Relaxed structures: Cu3AsS4

In Cu3AsS4, one As atom in 5 was replaced by Zn or Ga. All runs used one cell of 40 atoms, in which the atoms and the lattice relaxed.

Cu3AsS4 (I-42m), relaxed in HSE12s:
{"group": "I-42m", "cell": {"a": 5.328, "c": 10.487}, "sites": [["As", "2b", 0, 0, 0.5], ["Cu", "2a", 0, 0, 0], ["Cu", "4d", 0, 0.5, 0.25], ["S", "8i", 0.2367, 0.2367, 0.6223]]}

Zn substituting for As in Cu3AsS4 (I-42m), 1 in 5, relaxed in r2SCAN:
{"group": "I-4", "cell": {"a": 11.748, "c": 10.48}, "sites": [["As", "8g", 0.1016, 0.299, 0.0001], ["Cu", "2a", 0, 0, 0], ["Cu", "2c", 0, 0.5, 0.25], ["Cu", "2d", 0, 0.5, 0.75], ["Cu", "8g", 0.097, 0.7987, 0.25], ["Cu", "8g", 0.0975, 0.2976, 0.4975], ["Cu", "8g", 0.1029, 0.801, 0.7503], ["S", "8g", 0.0486, 0.649, 0.1232], ["S", "8g", 0.0502, 0.1508, 0.8716], ["S", "8g", 0.0507, 0.1512, 0.3714], ["S", "8g", 0.0517, 0.6504, 0.6268], ["S", "8g", 0.2473, 0.2481, 0.6255], ["Zn", "2b", 0, 0, 0.5]]}

Zn substituting for As in Cu3AsS4 (I-42m), 1 in 5, relaxed in PBEsol:
{"group": "I-4", "cell": {"a": 11.662, "c": 10.407}, "sites": [["As", "8g", 0.1014, 0.2986, 0.0004], ["Cu", "2a", 0, 0, 0], ["Cu", "2c", 0, 0.5, 0.25], ["Cu", "2d", 0, 0.5, 0.75], ["Cu", "8g", 0.0972, 0.7988, 0.2495], ["Cu", "8g", 0.0975, 0.298, 0.4982], ["Cu", "8g", 0.1028, 0.8007, 0.7502], ["S", "8g", 0.0492, 0.1483, 0.8699], ["S", "8g", 0.0498, 0.651, 0.6281], ["S", "8g", 0.0507, 0.1517, 0.3714], ["S", "8g", 0.0511, 0.6482, 0.125], ["S", "8g", 0.2449, 0.2489, 0.6274], ["Zn", "2b", 0, 0, 0.5]]}

Zn substituting for As in Cu3AsS4 (I-42m), 1 in 5, relaxed in HSE06:
{"group": "I-4", "cell": {"a": 11.844, "c": 10.49}, "sites": [["As", "8g", 0.102, 0.2998, 0.9985], ["Cu", "2a", 0, 0, 0], ["Cu", "2c", 0, 0.5, 0.25], ["Cu", "2d", 0, 0.5, 0.75], ["Cu", "8g", 0.0954, 0.7968, 0.2508], ["Cu", "8g", 0.0975, 0.2976, 0.4957], ["Cu", "8g", 0.1041, 0.8013, 0.7521], ["S", "8g", 0.0436, 0.65, 0.1196], ["S", "8g", 0.0513, 0.1505, 0.3711], ["S", "8g", 0.0529, 0.1558, 0.8742], ["S", "8g", 0.0554, 0.6497, 0.6253], ["S", "8g", 0.2456, 0.7482, 0.3784], ["Zn", "2b", 0, 0, 0.5]]}

Zn substituting for As in Cu3AsS4 (I-42m), 1 in 5, relaxed in HSE12s:
{"group": "I-4", "cell": {"a": 11.887, "c": 10.491}, "sites": [["As", "8g", 0.1021, 0.3002, 0.9979], ["Cu", "2a", 0, 0, 0], ["Cu", "2c", 0, 0.5, 0.25], ["Cu", "2d", 0, 0.5, 0.75], ["Cu", "8g", 0.0945, 0.7964, 0.2511], ["Cu", "8g", 0.0978, 0.2975, 0.4952], ["Cu", "8g", 0.1047, 0.8015, 0.7523], ["S", "8g", 0.0412, 0.6506, 0.118], ["S", "8g", 0.0516, 0.1501, 0.3714], ["S", "8g", 0.0537, 0.1578, 0.8751], ["S", "8g", 0.0569, 0.6493, 0.6245], ["S", "8g", 0.2444, 0.7461, 0.3796], ["Zn", "2b", 0, 0, 0.5]]}

Ga substituting for As in Cu3AsS4 (I-42m), 1 in 5, relaxed in r2SCAN:
{"group": "I-4", "cell": {"a": 11.749, "c": 10.483}, "sites": [["As", "8g", 0.1011, 0.2994, 0.0004], ["Cu", "2a", 0, 0, 0], ["Cu", "2c", 0, 0.5, 0.25], ["Cu", "2d", 0, 0.5, 0.75], ["Cu", "8g", 0.0983, 0.2984, 0.4991], ["Cu", "8g", 0.099, 0.7993, 0.2499], ["Cu", "8g", 0.1008, 0.8007, 0.7497], ["Ga", "2b", 0, 0, 0.5], ["S", "8g", 0.0485, 0.6495, 0.124], ["S", "8g", 0.0497, 0.1498, 0.373], ["S", "8g", 0.0505, 0.1511, 0.8726], ["S", "8g", 0.0515, 0.65, 0.6267], ["S", "8g", 0.249, 0.2493, 0.6259]]}

Ga substituting for As in Cu3AsS4 (I-42m), 1 in 5, relaxed in PBEsol:
{"group": "I-4", "cell": {"a": 11.663, "c": 10.416}, "sites": [["As", "8g", 0.1011, 0.2991, 0.0006], ["Cu", "2a", 0, 0, 0], ["Cu", "2c", 0, 0.5, 0.25], ["Cu", "2d", 0, 0.5, 0.75], ["Cu", "8g", 0.0983, 0.2988, 0.4995], ["Cu", "8g", 0.0992, 0.7991, 0.2494], ["Cu", "8g", 0.1009, 0.8005, 0.7498], ["Ga", "2b", 0, 0, 0.5], ["S", "8g", 0.0496, 0.6506, 0.6281], ["S", "8g", 0.0496, 0.1487, 0.871], ["S", "8g", 0.05, 0.1511, 0.3723], ["S", "8g", 0.0509, 0.6487, 0.1256], ["S", "8g", 0.2466, 0.2501, 0.6277]]}

Ga substituting for As in Cu3AsS4 (I-42m), 1 in 5, relaxed in HSE06:
{"group": "I-4", "cell": {"a": 11.842, "c": 10.498}, "sites": [["As", "8g", 0.1014, 0.2999, 0.9993], ["Cu", "2a", 0, 0, 0], ["Cu", "2c", 0, 0.5, 0.25], ["Cu", "2d", 0, 0.5, 0.75], ["Cu", "8g", 0.0976, 0.7981, 0.2502], ["Cu", "8g", 0.098, 0.2978, 0.4973], ["Cu", "8g", 0.1022, 0.8012, 0.7507], ["Ga", "2b", 0, 0, 0.5], ["S", "8g", 0.0439, 0.6505, 0.1206], ["S", "8g", 0.0496, 0.1483, 0.373], ["S", "8g", 0.0526, 0.1558, 0.875], ["S", "8g", 0.0555, 0.6491, 0.6249], ["S", "8g", 0.2468, 0.2531, 0.1222]]}

Ga substituting for As in Cu3AsS4 (I-42m), 1 in 5, relaxed in HSE12s:
{"group": "I-4", "cell": {"a": 11.884, "c": 10.5}, "sites": [["As", "8g", 0.1014, 0.3, 0.9989], ["Cu", "2a", 0, 0, 0], ["Cu", "2c", 0, 0.5, 0.25], ["Cu", "2d", 0, 0.5, 0.75], ["Cu", "8g", 0.097, 0.7978, 0.2505], ["Cu", "8g", 0.0979, 0.2975, 0.4967], ["Cu", "8g", 0.1028, 0.8015, 0.7509], ["Ga", "2b", 0, 0, 0.5], ["S", "8g", 0.0421, 0.6509, 0.1193], ["S", "8g", 0.0494, 0.1474, 0.3735], ["S", "8g", 0.0533, 0.1578, 0.8759], ["S", "8g", 0.0573, 0.6486, 0.6241], ["S", "8g", 0.2451, 0.254, 0.1209]]}
